Relaxed point defects in Cu2BeSnSe4 (I-4)

Each is one defect in a periodic cell, named by the atoms that it adds and removes. Nearby atoms may have rearranged, and its site needn't be the most stable one. Unless it was free, the lattice is the bulk crystal's, which may come from another functional.

One interstitial Br atom (Be6BrCu12Se24Sn6, charge -1), relaxed in r2SCAN:
49
Lattice="2.7966 -8.3898 -5.5078 2.7966 8.3898 -5.5078 8.3898 -2.7966 5.5078" pbc="T T T"
Cu 5.629 -2.824 -8.347
Sn 8.357 0.001 -8.234
Se 4.42 -1.312 -6.879
Se 6.828 -4.183 -6.775
Se 4.408 4.183 -6.761
Se 9.985 -1.387 -6.746
Se 6.804 1.337 -6.618
Be 5.241 -5.406 -5.68
Cu 8.387 -2.781 -5.555
Cu 8.41 2.746 -5.485
Cu 2.845 2.803 -5.534
Be 5.582 -0.01 -5.429
Se 3.912 -3.973 -4.476
Se 9.86 -4.258 -4.294
Se 6.974 -1.319 -4.261
Se 12.702 -1.209 -4.302
Se 9.829 1.217 -4.263
Se 7.004 4.324 -4.262
Se 4.225 6.848 -4.316
Se 4.159 1.237 -4.24
Br 8.545 -7.384 -3.926
Se 5.798 -6.112 -3.744
Cu 2.935 -5.554 -2.795
Sn 5.605 -2.964 -2.788
Sn 11.265 -2.701 -2.83
Cu 8.45 -0.124 -2.838
Sn 5.567 2.795 -2.769
Sn 11.217 2.76 -2.737
Cu 2.849 0.052 -2.645
Cu 8.862 -5.406 -2.438
Se 7.283 1.436 -1.432
Se 1.443 1.479 -1.381
Se 4.125 -1.429 -1.27
Se 9.699 -1.432 -1.252
Se 9.692 4.213 -1.26
Se 7.218 -4.291 -1.197
Se 9.866 -7.002 -0.99
Cu 6.046 -0.373 -0.433
Cu 11.109 -5.152 -0.184
Cu 0.067 0.023 -0.054
Be 8.453 -8.374 0.031
Be 8.519 -2.94 -0.032
Be 2.851 -2.78 0.003
Be 8.44 2.818 -0.035
Se 7.104 -1.856 1.123
Se 9.784 1.531 1.187
Se 9.843 -3.994 1.361
Sn 8.185 0.019 2.567
Cu 5.595 -2.791 2.751

One interstitial Br atom (Be6BrCu12Se24Sn6, charge +1), loosely relaxed in r2SCAN:
49
Lattice="2.7966 -8.3898 -5.5078 2.7966 8.3898 -5.5078 8.3898 -2.7966 5.5078" pbc="T T T"
Cu 5.514 2.766 -8.251
Sn 8.33 0.031 -8.217
Cu 5.838 -2.449 -7.926
Se 9.887 -1.397 -6.751
Se 4.309 4.245 -6.79
Se 6.777 1.411 -6.715
Se 6.831 -4.241 -6.602
Se 4.233 -1.388 -6.64
Cu 3.111 2.361 -6.03
Be 5.576 -0.025 -5.482
Be 11.115 0.007 -5.483
Cu 8.314 2.809 -5.47
Be 5.527 -5.689 -5.392
Cu 13.841 -2.902 -5.405
Cu 8.41 -2.776 -5.441
Se 9.735 -4.438 -4.311
Se 6.951 -1.294 -4.261
Se 12.518 -1.261 -4.259
Se 4.103 1.131 -4.319
Se 6.936 4.408 -4.297
Se 6.986 -6.867 -4.202
Se 4.141 -4.377 -4.227
Se 9.714 1.256 -4.248
Se 4.186 6.849 -4.232
Se 2.129 4.016 -3.312
Sn 5.352 2.901 -2.964
Sn 11.182 -2.91 -2.849
Cu 8.274 0.03 -2.762
Sn 11.091 2.842 -2.76
Cu 8.37 -5.612 -2.71
Sn 5.565 -2.838 -2.737
Cu 2.723 -0.035 -2.736
Se 6.827 1.485 -1.487
Se 9.588 -1.55 -1.434
Se 9.539 4.365 -1.387
Se 4.049 -1.384 -1.254
Se 9.617 -7.008 -1.197
Se 7.093 -4.24 -1.213
Se 1.542 1.182 -1.038
Be 8.087 3.008 -0.421
Be 2.78 -2.763 -0.026
Be 8.365 -2.809 -0.019
Cu 5.545 0.033 -0.027
Br 9.298 1.268 0.048
Cu 11.111 -5.639 0.076
Se 7.042 -1.418 1.181
Se 9.723 -4.053 1.252
Cu 5.56 -2.607 2.596
Sn 8.423 -0.156 3.008

One interstitial Br atom (Be6BrCu12Se24Sn6, atomic moments summing to 0.8 μB), loosely relaxed in r2SCAN:
49
Lattice="2.7966 -8.3898 -5.5078 2.7966 8.3898 -5.5078 8.3898 -2.7966 5.5078" pbc="T T T"
Cu 5.696 -2.807 -8.327
Se 4.397 -1.363 -6.852
Se 4.494 4.139 -6.793
Se 6.861 -4.174 -6.729
Se 9.997 -1.441 -6.72
Se 6.794 1.277 -6.5
Be 5.23 -5.299 -5.673
Cu 2.87 2.834 -5.552
Cu 8.419 -2.793 -5.498
Cu 8.423 2.744 -5.465
Be 5.52 -0.055 -5.363
Se 3.832 -3.87 -4.544
Se 9.882 -4.292 -4.289
Se 12.728 -1.218 -4.256
Se 9.887 1.209 -4.296
Se 4.29 6.867 -4.29
Br 8.021 -7.307 -4.206
Se 6.983 -1.326 -4.243
Se 4.135 1.253 -4.204
Se 7.035 4.323 -4.233
Se 5.48 -5.964 -3.626
Cu 8.494 -0.108 -2.86
Cu 3.212 -5.597 -2.808
Sn 5.595 -2.949 -2.809
Sn 11.27 -2.717 -2.808
Sn 5.639 -8.36 -2.683
Cu 2.849 -0.013 -2.663
Sn 5.592 2.788 -2.742
Cu 8.731 -5.432 -2.552
Se 7.33 1.434 -1.425
Se 4.149 -1.452 -1.27
Se 9.714 -1.405 -1.252
Se 1.532 1.427 -1.288
Se 9.746 4.189 -1.264
Se 9.751 -7.086 -1.214
Se 7.206 -4.247 -1.185
Cu 6.081 -0.342 -0.461
Cu 10.897 -5.2 -0.37
Be 8.476 -8.451 0.019
Be 8.487 -2.854 -0.017
Be 2.883 -2.804 0.016
Cu 0.058 -0.009 -0.005
Be 8.466 2.818 -0.04
Se 7.095 -1.709 1.197
Se 9.835 1.559 1.204
Se 9.809 -3.998 1.321
Sn 8.407 -0.036 2.638
Sn 8.469 -5.656 2.76
Cu 5.635 -2.805 2.772
